Relaxed crystal structures

Nb12WO33 (C2), relaxed in HSE06:
{"group": "C2", "cell": {"a": 22.352, "b": 3.81, "c": 17.775, "beta": 123.38}, "sites": [["Nb", "4c", 0.0338, 0.0067, 0.2857], ["Nb", "4c", 0.0831, -0.0377, 0.6184], ["Nb", "4c", 0.1317, 0.5102, 0.234], ["Nb", "4c", 0.1342, 0.9963, 0.9544], ["Nb", "4c", 0.2002, 0.0046, 0.5245], ["Nb", "4c", 0.2477, 0.5003, 0.1383], ["W", "2a", 0, 0.253, 0], ["O", "2b", 0, -0.0088, 0.5], ["O", "4c", 0.0242, 0.0019, 0.6735], ["O", "4c", 0.0353, 0.5052, 0.0989], ["O", "4c", 0.0506, 0.0029, 0.8441], ["O", "4c", 0.0492, 0.5061, 0.271], ["O", "4c", 0.0713, 1.0024, 0.0117], ["O", "4c", 0.0901, 0.4937, 0.6306], ["O", "4c", 0.1057, 0.0068, 0.233], ["O", "4c", 0.1215, 0.0056, 0.404], ["O", "4c", 0.1482, 0.0003, 0.5749], ["O", "4c", 0.1502, 0.5006, 0.9911], ["O", "4c", 0.1748, -0.0026, 0.7506], ["O", "4c", 0.1801, 0.5043, 0.178], ["O", "4c", 0.1968, 0.0024, 0.9182], ["O", "4c", 0.207, 0.506, 0.3494], ["O", "4c", 0.2218, 0.5049, 0.5191], ["O", "4c", 0.2244, 1.0011, 0.1032]]}

TaW2Re (Fm-3m), relaxed in HSE06:
{"group": "Fm-3m", "cell": {"a": 6.336}, "sites": [["Ta", "4a", 0, 0, 0], ["Re", "4b", 0.5, 0.5, 0.5], ["W", "8c", 0.25, 0.25, 0.25]]}

MgTi10WO24 (Immm), relaxed in HSE06:
{"group": "Immm", "cell": {"a": 6.49, "b": 19.569, "c": 5.913}, "sites": [["W", "2a", 0, 0, 0], ["Mg", "2c", 0.5, 0.5, 0], ["Ti", "4g", 0, 0.328, 0], ["Ti", "4h", 0, 0.3385, 0.5], ["Ti", "4j", 0.5, 0, 0.2567], ["Ti", "8l", 0, 0.1673, 0.2602], ["O", "8m", 0.1991, 0, 0.2305], ["O", "16o", 0.1945, 0.3334, 0.2502], ["O", "4g", 0, 0.1, 0], ["O", "4h", 0, 0.1053, 0.5], ["O", "4g", 0, 0.2319, 0], ["O", "4h", 0, 0.2318, 0.5], ["O", "4g", 0, 0.4363, 0], ["O", "4h", 0, 0.4345, 0.5]]}

ScWB4 (Pbam), relaxed in HSE06:
{"group": "Pbam", "cell": {"a": 5.904, "b": 11.355, "c": 3.517}, "sites": [["Sc", "4g", 0.1301, 0.1471, 0], ["W", "4g", 0.1334, 0.415, 0], ["B", "4h", 0.2939, 0.3129, 0.5], ["B", "4h", 0.3695, 0.4686, 0.5], ["B", "4h", 0.3844, 0.0496, 0.5], ["B", "4h", 0.4826, 0.1966, 0.5]]}

LuWB4 (Pbam), relaxed in HSE06:
{"group": "Pbam", "cell": {"a": 5.971, "b": 11.525, "c": 3.572}, "sites": [["Lu", "4g", 0.1284, 0.1489, 0], ["W", "4g", 0.1307, 0.4158, 0], ["B", "4h", 0.2887, 0.3136, 0.5], ["B", "4h", 0.3673, 0.4681, 0.5], ["B", "4h", 0.3857, 0.048, 0.5], ["B", "4h", 0.4783, 0.1944, 0.5]]}

ThWBeB3 (Pbam), relaxed in HSE06:
{"group": "Pbam", "cell": {"a": 6.289, "b": 12.356, "c": 3.687}, "sites": [["Th", "4g", 0.128, 0.1504, 0], ["W", "4g", 0.1254, 0.4206, 0], ["Be", "4h", 0.2805, 0.3145, 0.5], ["B", "4h", 0.3626, 0.4714, 0.5], ["B", "4h", 0.3878, 0.0451, 0.5], ["B", "4h", 0.4718, 0.1825, 0.5]]}

LaWB4 (Pbam), relaxed in HSE06:
{"group": "Pbam", "cell": {"a": 6.168, "b": 11.947, "c": 3.726}, "sites": [["La", "4g", 0.1241, 0.1505, 0], ["W", "4g", 0.1254, 0.4182, 0], ["B", "4h", 0.2764, 0.3178, 0.5], ["B", "4h", 0.3585, 0.4673, 0.5], ["B", "4h", 0.3893, 0.0452, 0.5], ["B", "4h", 0.4762, 0.1882, 0.5]]}

TmWB4 (Pbam), relaxed in HSE06:
{"group": "Pbam", "cell": {"a": 5.978, "b": 11.543, "c": 3.58}, "sites": [["Tm", "4g", 0.1282, 0.1489, 0], ["W", "4g", 0.1304, 0.4159, 0], ["B", "4h", 0.2878, 0.3136, 0.5], ["B", "4h", 0.3669, 0.4681, 0.5], ["B", "4h", 0.3858, 0.0478, 0.5], ["B", "4h", 0.4775, 0.194, 0.5]]}

LuWB4 (Cmmm), relaxed in HSE06:
{"group": "Cmmm", "cell": {"a": 7.332, "b": 9.397, "c": 3.572}, "sites": [["Lu", "4i", 0, 0.2986, 0], ["W", "4g", 0.1699, 0, 0], ["B", "4j", 0, 0.0926, 0.5], ["B", "4h", 0.377, 0, 0.5], ["B", "8q", 0.2259, 0.1584, 0.5]]}

LuWB4 (P6/mmm), relaxed in HSE06:
{"group": "P6/mmm", "cell": {"a": 3.1, "c": 6.926}, "sites": [["Lu", "1a", 0, 0, 0], ["W", "1b", 0, 0, 0.5], ["B", "4h", "1/3", "2/3", 0.2681]]}
